Relaxed surfaces of MoB2 (R-3m)

Miller indices refer to the conventional cell with roughly a = 3.0 Å, c = 20.9 Å. A slab's termination, or an adsorbate's site, needn't be the most stable one. Unless it was free, the lattice is the bulk crystal's, which may come from another functional.

A (02-27) slab (72 B and 36 Mo atoms), relaxed in r2SCAN:
108
Lattice="6.0284 0 0 1.5071 15.1824 0 0 0 25.272" pbc="T T F"
B 3.014 14.764 7.365
B 6.028 14.764 7.365
Mo 3.014 1.254 7.515
Mo 6.028 1.254 7.515
B 1.507 14.202 7.82
B 4.521 14.202 7.82
B 3.014 3.314 8.495
B 6.028 3.314 8.495
Mo 3.014 12.621 8.507
Mo 6.028 12.621 8.507
B 1.507 2.561 8.593
B 4.521 2.561 8.593
B 1.507 6.811 8.597
B 4.521 6.811 8.597
Mo 3.014 8.503 8.6
Mo 6.028 8.503 8.6
B 1.507 10.717 8.582
B 4.521 10.717 8.582
B 3.014 6.314 9.17
B 6.028 6.314 9.17
B 3.014 10.518 9.499
B 6.028 10.518 9.499
Mo 1.507 4.62 9.622
Mo 4.521 4.62 9.622
Mo 1.507 0.368 9.677
Mo 4.522 0.368 9.677
B 1.507 13.809 9.788
B 4.521 13.809 9.788
B 1.507 9.544 10.002
B 4.521 9.544 10.002
B 1.507 2.394 10.579
B 4.521 2.394 10.579
B 3.014 13.42 10.595
B 6.028 13.42 10.595
Mo 1.507 7.47 10.866
Mo 4.521 7.47 10.866
Mo 1.507 11.633 10.856
Mo 4.521 11.633 10.856
B 3.014 5.746 11.023
B 6.028 5.746 11.023
B 3.014 1.492 11.085
B 6.028 1.492 11.085
B 1.507 5.327 11.82
B 4.521 5.327 11.82
B 1.507 9.481 11.818
B 4.521 9.481 11.818
Mo 3.014 3.547 11.964
Mo 6.029 3.547 11.964
Mo 1.507 14.516 12.069
Mo 4.521 14.516 12.069
B 3.014 12.761 12.232
B 6.028 12.761 12.232
B 3.014 8.566 12.345
B 6.028 8.566 12.345
B 3.014 1.38 12.927
B 6.028 1.38 12.927
B 1.507 12.368 13.04
B 4.521 12.368 13.04
Mo 3.014 10.613 13.203
Mo 6.028 10.613 13.203
Mo 3.014 6.399 13.308
Mo 6.028 6.399 13.308
B 1.507 0.466 13.454
B 4.521 0.466 13.454
B 1.507 4.62 13.452
B 4.521 4.62 13.452
B 3.014 4.2 14.249
B 6.028 4.2 14.249
B 3.014 8.454 14.187
B 6.028 8.454 14.187
Mo 1.507 2.476 14.406
Mo 4.521 2.476 14.406
Mo 3.014 13.496 14.416
Mo 6.029 13.496 14.416
B 1.507 7.552 14.693
B 4.521 7.552 14.693
B 1.507 11.708 14.677
B 4.521 11.708 14.677
B 1.507 0.403 15.27
B 4.521 0.403 15.27
B 3.014 11.32 15.484
B 6.028 11.32 15.484
Mo 1.507 5.326 15.65
Mo 4.521 5.326 15.65
Mo 1.507 9.578 15.595
Mo 4.521 9.578 15.595
B 1.507 14.611 15.773
B 4.522 14.611 15.773
B 3.014 3.633 16.102
B 6.029 3.633 16.102
Mo 3.014 1.443 16.672
Mo 6.029 1.443 16.672
B 1.507 3.135 16.675
B 4.521 3.135 16.675
B 1.507 7.386 16.679
B 4.521 7.386 16.679
B 3.015 14.412 16.69
B 6.029 14.412 16.69
B 3.014 6.632 16.777
B 6.029 6.632 16.777
Mo 1.507 12.507 16.765
Mo 4.522 12.507 16.765
B 3.014 10.926 17.452
B 6.029 10.926 17.452
Mo 3.014 8.692 17.757
Mo 6.029 8.692 17.757
B 1.507 10.365 17.907
B 4.522 10.365 17.907

A (0 2 -2 19) slab (52 B and 26 Mo atoms), relaxed in r2SCAN:
78
Lattice="3.0142 0 0 1.5071 21.6039 0 0 0 25.4204" pbc="T T F"
B 1.507 16.85 7.38
Mo 1.507 14.523 7.457
B 3.014 16.148 7.456
Mo 3.014 18.381 8.1
B 3.014 20.681 8.195
Mo 3.014 2.769 8.341
B 3.014 5.074 8.251
B 1.507 21.466 8.265
B 1.507 4.401 8.376
B 3.014 8.396 8.373
Mo 1.507 6.713 8.89
B 3.014 10.038 8.882
B 1.507 8.973 9.01
Mo 3.014 12.37 9.018
B 3.014 14.825 9.031
B 1.507 14.061 9.555
Mo 1.507 0.584 9.748
Mo 1.507 16.476 9.7
B 1.507 18.744 9.828
B 3.014 19.795 9.767
B 1.507 3.061 9.916
B 3.014 2.344 10.473
Mo 3.014 4.69 10.568
B 3.014 6.975 10.694
B 1.507 8.037 10.665
Mo 1.507 10.407 10.696
B 1.507 12.739 10.684
B 3.014 12.056 11.259
Mo 3.014 14.422 11.348
B 1.507 17.837 11.414
B 3.014 16.785 11.474
Mo 1.507 20.195 11.546
B 3.014 0.982 11.573
B 1.507 0.277 12.111
Mo 1.507 2.641 12.225
B 1.507 5.02 12.345
B 3.014 6.068 12.292
Mo 3.014 8.387 12.392
B 3.014 10.778 12.441
B 1.507 10.087 12.98
Mo 1.507 12.478 13.028
B 1.507 14.797 13.129
B 3.014 15.844 13.075
Mo 3.014 18.224 13.196
B 3.014 20.588 13.31
B 1.507 19.883 13.848
Mo 3.014 0.669 13.874
B 1.507 4.08 13.947
B 3.014 3.027 14.007
Mo 1.507 6.443 14.072
B 1.507 8.808 14.162
B 3.014 8.126 14.737
Mo 3.014 10.457 14.725
B 1.507 13.889 14.726
B 3.014 12.827 14.756
Mo 1.507 16.174 14.853
B 1.507 18.521 14.947
B 3.014 17.804 15.504
B 3.014 2.121 15.593
B 1.507 1.069 15.653
Mo 3.014 4.389 15.72
Mo 3.014 20.281 15.672
B 3.014 6.803 15.865
B 1.507 6.04 16.389
Mo 1.507 8.494 16.402
B 3.014 11.892 16.41
B 1.507 10.826 16.538
Mo 3.014 14.151 16.53
B 1.507 12.468 17.047
B 3.014 16.463 17.044
Mo 1.507 18.095 17.079
B 1.507 0.183 17.225
B 1.507 15.79 17.169
B 1.507 21.002 17.155
Mo 1.507 2.483 17.321
B 3.014 4.014 18.04
B 1.507 4.717 17.964
Mo 3.014 6.342 17.963

A (01-13) slab (52 B and 26 Mo atoms), relaxed in r2SCAN:
78
Lattice="3.0142 0 0 1.5071 22.2822 0 0 0 25.6924" pbc="T T F"
B 3.055 21.882 7.448
Mo 3.054 1.274 7.493
B 1.547 21.352 7.943
B 1.547 6.837 8.295
Mo 3.054 8.505 8.32
B 3.054 3.371 8.373
B 1.547 2.622 8.528
Mo 3.055 19.805 8.708
B 3.054 6.375 8.9
B 1.547 17.917 8.886
Mo 3.054 15.713 9.029
B 1.547 14.03 9.123
B 3.054 10.56 9.209
Mo 1.547 4.71 9.449
B 1.547 9.797 9.4
Mo 1.547 0.503 9.707
B 3.054 13.567 9.727
B 3.054 17.77 9.817
B 1.547 21.062 9.919
Mo 1.547 11.903 10.263
B 1.547 16.828 10.37
B 1.547 2.568 10.506
Mo 1.547 7.662 10.554
B 3.054 20.72 10.748
B 3.054 5.939 10.77
B 3.054 1.702 11.063
Mo 1.547 18.957 11.107
B 1.547 9.729 11.345
Mo 1.547 14.811 11.348
B 1.547 5.579 11.587
B 3.054 13.096 11.603
Mo 3.054 3.801 11.821
B 3.054 8.851 11.912
B 1.547 16.868 12.186
Mo 1.547 21.889 12.158
B 1.547 12.728 12.423
B 3.054 20.157 12.42
Mo 3.054 10.948 12.648
B 3.054 15.987 12.762
B 3.054 1.695 12.907
Mo 3.054 6.734 13.021
B 1.547 4.954 13.246
B 1.547 19.808 13.248
B 1.547 0.814 13.482
Mo 3.054 18.075 13.51
B 3.054 8.831 13.756
Mo 3.054 13.882 13.848
B 3.054 4.586 14.065
B 1.547 12.104 14.082
Mo 1.547 2.871 14.32
B 1.547 7.953 14.324
B 3.054 15.981 14.606
Mo 3.054 21.008 14.561
B 3.054 11.743 14.899
B 1.547 19.244 14.92
Mo 1.547 10.02 15.115
B 1.547 15.114 15.162
B 1.547 0.855 15.298
Mo 1.547 5.779 15.406
B 3.054 18.902 15.749
B 3.054 4.116 15.943
B 1.546 22.194 15.852
Mo 1.547 17.18 15.961
Mo 1.547 12.973 16.22
B 1.547 7.885 16.269
B 1.547 3.652 16.545
B 3.054 7.123 16.46
Mo 3.054 1.969 16.64
B 3.054 11.308 16.769
B 3.053 22.047 16.782
Mo 1.546 20.159 16.96
B 1.546 15.061 17.141
Mo 3.054 9.177 17.349
B 3.054 14.311 17.295
B 1.547 10.845 17.373
B 3.053 18.612 17.723
Mo 3.053 16.409 18.175
B 1.546 18.082 18.22

A (01-15) slab (40 B and 20 Mo atoms), relaxed in r2SCAN with the first 22 atoms held:
60
Lattice="6.0284 0 0 1.5071 8.2024 0 0 0 25.6447" pbc="T T F"
Mo 3.014 2.714 11.084
Mo 6.028 2.714 11.084
B 1.507 4.491 11.169
B 4.521 4.491 11.169
B 3.014 0.443 11.716
B 6.028 0.443 11.716
B 3.014 7.654 12.122
B 6.028 7.654 12.122
B 1.507 3.607 12.669
B 4.521 3.607 12.669
Mo 3.014 5.384 12.754
Mo 6.028 5.384 12.754
Mo 1.507 1.329 13.297
Mo 4.521 1.329 13.297
B 3.014 3.106 13.382
B 6.028 3.106 13.382
B 3.014 7.261 13.929
B 6.028 7.261 13.929
B 1.507 6.27 14.335
B 4.521 6.27 14.335
B 3.014 2.222 14.882
B 6.028 2.222 14.882
B 6.03 3.25 7.5
B 0.98 2.016 7.899
B 5.04 2.025 7.898
B 1.511 6.408 8.222
B 4.516 6.397 8.229
Mo 3.002 8.067 8.433
Mo 6.037 8.08 8.427
B 3.015 5.747 8.665
B 6.027 5.821 8.691
Mo 1.442 4.068 8.92
Mo 4.586 4.07 8.919
B 1.542 1.772 9.532
B 4.484 1.782 9.535
B 3.014 0.804 9.906
B 6.027 0.797 9.949
B 3.013 4.992 10.399
B 6.03 5.001 10.385
Mo 1.516 6.772 10.519
Mo 4.511 6.754 10.526
Mo 4.525 4.023 14.939
Mo 1.503 4.016 14.955
Mo 1.516 8.129 15.542
Mo 4.513 8.145 15.527
B 4.522 1.681 15.635
B 1.507 1.708 15.65
B 4.523 5.954 16.087
B 1.508 5.875 16.199
B 2.993 4.926 16.484
B 6.051 4.925 16.482
Mo 3.066 2.584 17.06
Mo 5.976 2.584 17.06
B 4.522 4.573 17.297
B 4.53 0.93 17.471
B 1.5 0.975 17.462
Mo 3.047 6.869 17.598
Mo 5.998 6.864 17.601
B 3.008 0.344 17.869
B 6.036 0.308 17.87

A (01-12) slab (20 B and 10 Mo atoms), relaxed in r2SCAN:
30
Lattice="3.0142 0 0 0 7.168 0 0 0 26.4768" pbc="T T F"
Mo 0 1.472 7.49
B 1.507 6.999 7.702
B 0 3.589 8.181
B 0 6.619 8.368
B 1.507 2.849 8.47
Mo 1.507 5.021 9.079
Mo 1.507 0.885 9.838
B 0 6.372 10.251
B 1.507 3.021 10.4
B 0 2.214 11.062
B 1.507 6.12 11.105
Mo 0 4.38 11.563
Mo 0 0.254 12.371
B 1.507 5.717 12.821
B 0 2.405 12.892
B 1.507 1.595 13.585
B 0 5.45 13.655
Mo 1.507 3.745 14.106
Mo 1.507 6.787 14.913
B 1.507 1.786 15.415
B 0 5.048 15.372
B 0 0.979 16.076
B 1.507 4.796 16.226
Mo 0 3.114 16.639
Mo 0 6.147 17.398
B 0 1.15 18.006
B 1.507 4.548 18.109
B 1.507 0.41 18.296
B 0 4.168 18.774
Mo 1.507 2.527 18.987

A (0001) slab (8 B and 4 Mo atoms), relaxed in r2SCAN with the first 5 atoms held:
12
Lattice="3.0142 0 0 -1.5071 2.6104 0 0 0 26.9357" pbc="T T F"
B 0 1.74 11.102
Mo 1.507 0.87 12.692
B 0 1.74 14.244
B 0 0 14.29
Mo 1.507 0.87 15.842
B 0 0 7.313
B 1.507 0.87 7.326
Mo 0 1.74 8.898
B 1.507 0.87 10.493
B 0 0 17.475
B 1.507 0.87 18.097
Mo 0 0 19.573

A (1 0 -1 10) slab (28 B and 14 Mo atoms), relaxed in r2SCAN:
42
Lattice="3.0142 0 0 0 11.1384 0 0 0 25.3889" pbc="T T F"
B 1.507 7.634 7.517
Mo 1.507 9.916 7.534
B 0 8.324 7.684
Mo 0 6.115 8.281
B 1.507 2.657 8.372
B 0 3.449 8.625
B 1.507 4.397 8.717
Mo 0 1.08 9.045
B 0 9.761 9.1
B 1.507 10.437 9.664
Mo 1.507 8.077 9.854
B 0 4.743 10.048
B 0 6.455 10.529
Mo 1.507 3.048 10.672
B 1.507 0.681 10.759
B 0 1.341 11.326
Mo 0 10.145 11.442
B 1.507 6.742 11.595
B 1.507 8.476 12.165
Mo 0 5.069 12.305
B 0 2.723 12.412
B 1.507 3.395 12.977
Mo 1.507 1.049 13.084
B 0 8.781 13.224
B 0 10.514 13.794
Mo 1.507 7.111 13.947
B 1.507 4.777 14.063
B 0 5.436 14.63
Mo 0 3.069 14.717
B 1.507 10.801 14.86
B 1.507 1.375 15.341
Mo 0 9.179 15.535
B 0 6.819 15.724
Mo 1.507 5.037 16.343
B 1.507 7.495 16.289
B 0 1.721 16.672
B 1.507 2.668 16.764
B 0 3.461 17.017
Mo 1.507 0.003 17.108
B 1.507 8.933 17.705
Mo 0 7.34 17.855
B 0 9.622 17.872

A (1 1 -2 15) slab (44 B and 22 Mo atoms), relaxed in r2SCAN:
66
Lattice="5.2208 0 0 -0.8701 10.2536 0 0 0 25.3636" pbc="T T F"
Mo 4.341 4.911 7.578
B -0.043 7.011 7.567
B 3.497 7.037 7.585
Mo 4.373 9.114 7.843
B 4.314 0.883 7.971
B 0.866 1.36 8.154
B 2.642 1.448 8.249
B 0.876 5.833 8.425
B 2.574 5.825 8.364
Mo 1.746 3.625 8.567
Mo 1.711 7.958 8.733
B 0.867 10.13 8.88
B -0.014 0.285 9.451
Mo 4.347 2.483 9.478
B 0.005 4.706 9.55
B 3.456 4.74 9.575
Mo 4.343 6.89 9.794
B 3.472 9.034 9.909
B 1.743 9.48 10.344
Mo 1.755 1.425 10.508
B 0.864 3.642 10.63
B 2.606 3.627 10.621
Mo 1.722 5.809 10.746
B 0.867 7.952 10.916
B 4.346 8.379 11.405
Mo 4.336 0.314 11.556
B 0.003 2.49 11.624
B 3.479 2.52 11.649
Mo 4.352 4.684 11.772
B 3.472 6.871 11.942
B 1.73 7.285 12.41
Mo 0.876 9.469 12.562
B 0.872 1.399 12.682
B 2.609 1.387 12.681
Mo 1.734 3.57 12.801
B 0.881 5.755 12.954
B 4.359 6.168 13.422
Mo 3.479 8.355 13.592
B 0.002 0.265 13.715
B 3.477 0.296 13.739
Mo 4.365 2.472 13.808
B 3.485 4.661 13.958
B 1.743 5.087 14.448
Mo 0.888 7.23 14.617
B 0.004 9.412 14.743
B 1.746 9.397 14.734
Mo 1.725 1.361 14.855
B 0.868 3.559 15.019
B 4.359 4.005 15.455
Mo 3.489 6.149 15.569
B 2.606 8.333 15.814
B 4.375 8.299 15.789
Mo 4.355 0.302 15.886
B 3.494 2.501 15.913
B 1.744 2.91 16.484
Mo 0.899 5.082 16.63
Mo 0.865 9.414 16.796
B 1.734 7.206 16.938
B 0.037 7.214 16.999
B 0.838 1.338 17.115
B 2.614 1.425 17.21
B 4.387 1.902 17.393
Mo 3.458 3.926 17.52
B 2.653 6.029 17.797
B 4.334 6.002 17.779
Mo 3.49 8.128 17.785

A (0 2 -2 13) slab (44 B and 22 Mo atoms), relaxed in r2SCAN:
66
Lattice="3.0142 0 0 1.5071 17.9266 0 0 0 25.4371" pbc="T T F"
B 1.507 9.273 7.274
B 3.015 8.621 7.563
Mo 3.015 10.903 7.73
Mo 1.507 7.008 7.828
B 1.507 4.156 8.275
B 1.507 13.061 8.328
B 3.015 17.323 8.264
B 3.015 3.346 8.36
B 1.507 16.647 8.579
Mo 3.015 1.04 8.699
Mo 3.015 14.927 8.76
B 3.015 12.615 9.13
B 3.015 7.586 9.322
B 1.507 11.533 9.358
Mo 3.015 5.115 9.606
Mo 1.507 9.328 9.639
B 1.507 6.992 10.002
B 3.015 2.764 10.068
B 1.507 1.757 10.324
B 1.507 15.707 10.294
Mo 3.015 17.42 10.618
Mo 1.507 13.318 10.744
B 3.015 15.094 10.972
B 1.507 10.989 11.098
B 1.507 5.854 11.338
B 3.015 9.963 11.34
Mo 1.507 3.503 11.747
Mo 3.015 7.604 11.687
B 3.015 5.271 11.999
B 1.507 1.164 12.056
B 3.015 0.15 12.32
B 3.015 14.011 12.368
Mo 1.507 15.736 12.656
Mo 3.015 11.683 12.756
B 1.507 13.408 13.044
B 3.015 9.342 13.092
B 3.015 4.222 13.412
B 1.507 8.328 13.356
Mo 3.015 1.889 13.725
Mo 1.507 5.99 13.665
B 1.507 3.639 14.074
B 1.507 17.456 14.072
B 3.015 16.43 14.314
B 1.507 12.325 14.44
Mo 3.015 14.102 14.668
Mo 1.507 9.999 14.794
B 1.507 7.735 15.087
B 3.015 11.713 15.118
B 3.015 6.729 15.344
B 1.507 2.501 15.41
Mo 1.507 0.164 15.773
Mo 3.015 4.377 15.806
B 3.015 1.906 16.09
B 3.015 15.886 16.054
B 1.507 14.804 16.282
Mo 3.015 8.452 16.713
Mo 1.507 12.492 16.652
B 3.015 10.772 16.833
B 1.507 5.336 17.136
B 3.015 6.146 17.052
B 1.507 10.096 17.148
B 3.015 14.358 17.084
Mo 1.507 2.485 17.583
Mo 1.507 16.517 17.682
B 3.015 0.872 17.848
B 1.507 0.22 18.138

A (2 1 -3 10) slab (48 B and 24 Mo atoms), relaxed in r2SCAN:
72
Lattice="7.776 0 0 -1.1684 7.8888 0 0 0 25.7201" pbc="T T F"
Mo 1.696 2.66 7.507
B 3.455 3.908 7.798
B 0.038 3.998 7.872
B 3.817 2.294 8.116
Mo 1.75 5.4 8.331
B -0.22 2.442 8.445
Mo 5.674 3.679 8.722
B 4.011 5.265 8.651
B 3.457 6.849 8.674
B 0.051 6.86 8.779
B -0.321 5.201 9.04
Mo 2.917 0.401 9.116
B 4.695 1.813 9.484
B 1.078 1.859 9.468
Mo 5.682 6.558 9.582
B 5.108 0.16 9.766
B 0.883 0.154 10.01
Mo 2.865 3.319 10.007
Mo 6.842 1.589 10.419
B 4.648 4.727 10.431
B 1.066 4.773 10.357
B 5.021 3.04 10.763
B 0.891 3.028 10.934
Mo 2.875 6.169 10.895
B 1.065 7.648 11.245
Mo 6.829 4.465 11.298
B 4.657 7.601 11.351
Mo 4.029 1.151 11.732
B 5.041 5.927 11.654
B 0.881 5.886 11.811
B 2.217 2.63 12.13
Mo -0.93 7.345 12.194
B 5.829 2.59 12.262
B 6.194 0.909 12.573
Mo 4.028 4.065 12.645
B 2.056 0.879 12.692
B 2.215 5.512 13.028
Mo 0.243 2.326 13.075
B 5.853 5.482 13.147
B 6.218 3.801 13.459
Mo 4.033 6.934 13.526
B 2.054 3.761 13.59
B 3.39 0.505 13.909
Mo 0.242 5.24 13.988
B 7.006 0.464 14.066
Mo 5.218 1.926 14.422
B 6.221 6.678 14.369
B 2.037 6.632 14.476
Mo 1.396 0.222 14.825
B 3.38 3.363 14.786
B 7.025 3.351 14.957
B 7.399 1.664 15.289
Mo 5.204 4.802 15.301
B 3.205 1.618 15.363
Mo 1.406 3.072 15.713
B 3.388 6.237 15.71
B -0.838 6.231 15.954
Mo 5.196 7.721 16.138
B -0.424 4.578 16.236
B 3.193 4.532 16.252
Mo 1.354 5.99 16.604
B 4.592 1.19 16.681
B 3.052 7.42 16.941
Mo 6.372 2.712 16.998
B -0.355 7.43 17.046
B 0.259 1.126 17.069
B 4.491 3.949 17.275
Mo 2.52 0.991 17.389
B 0.454 4.097 17.604
B 4.232 2.393 17.848
B 0.816 2.483 17.923
Mo 2.575 3.731 18.213

A (01-13) slab (52 B and 26 Mo atoms), relaxed in r2SCAN with the first 32 atoms held:
78
Lattice="3.0142 0 0 1.5071 22.2822 0 0 0 25.7287" pbc="T T F"
B 3.014 5.92 10.818
B 3.014 20.731 10.801
B 3.014 1.739 11.107
Mo 1.507 18.973 11.071
B 1.507 9.752 11.327
Mo 1.507 14.8 11.363
B 1.507 5.571 11.616
B 3.014 13.042 11.632
Mo 3.014 3.812 11.885
B 3.014 8.861 11.922
B 1.507 16.873 12.141
Mo 1.507 21.922 12.178
B 1.507 12.692 12.431
B 3.014 20.163 12.447
Mo 3.014 10.934 12.7
B 3.014 15.983 12.736
B 3.014 1.713 12.956
Mo 3.014 6.761 12.992
B 1.507 19.814 13.245
B 1.507 5.003 13.262
Mo 3.014 18.056 13.515
B 1.507 0.822 13.551
B 3.014 8.834 13.771
Mo 3.014 13.883 13.807
B 3.014 4.653 14.06
B 1.507 12.124 14.076
Mo 1.507 2.895 14.329
B 1.507 7.944 14.366
B 3.014 15.956 14.585
Mo 3.014 21.004 14.622
B 3.014 11.775 14.875
B 1.507 19.246 14.891
Mo 3.014 1.315 7.527
B 3.014 21.928 7.5
B 1.507 21.375 7.971
B 1.507 6.826 8.319
Mo 3.014 8.492 8.326
B 3.014 3.391 8.423
B 1.507 2.635 8.58
Mo 3.014 19.911 8.747
B 3.014 6.371 8.937
B 1.507 13.999 9.146
Mo 3.014 15.667 9.097
B 3.014 10.552 9.206
B 1.507 9.787 9.402
Mo 1.507 4.72 9.487
Mo 1.507 0.526 9.756
B 3.014 13.53 9.761
B 3.014 17.759 9.76
B 1.507 21.054 9.934
Mo 1.507 11.866 10.292
B 1.507 16.905 10.272
B 1.507 2.591 10.554
Mo 1.507 7.662 10.562
Mo 1.507 10.031 15.128
B 1.507 15.098 15.142
B 1.507 0.838 15.349
Mo 1.507 5.825 15.4
B 3.014 18.895 15.734
B 3.014 4.164 15.92
Mo 1.507 17.167 15.94
B 1.507 22.249 15.904
Mo 1.507 12.97 16.203
B 1.507 7.908 16.286
B 1.507 3.675 16.524
B 3.014 7.142 16.492
Mo 3.014 2.01 16.668
B 3.014 11.321 16.759
Mo 1.507 20.125 17.019
B 1.507 15.045 17.109
B 3.014 14.287 17.284
Mo 3.014 9.198 17.364
B 1.507 10.865 17.373
B 3.014 18.499 17.61
B 1.507 22.244 17.741
B 3.014 21.73 17.867
Mo 3.014 16.347 18.171
B 1.507 18.019 18.19
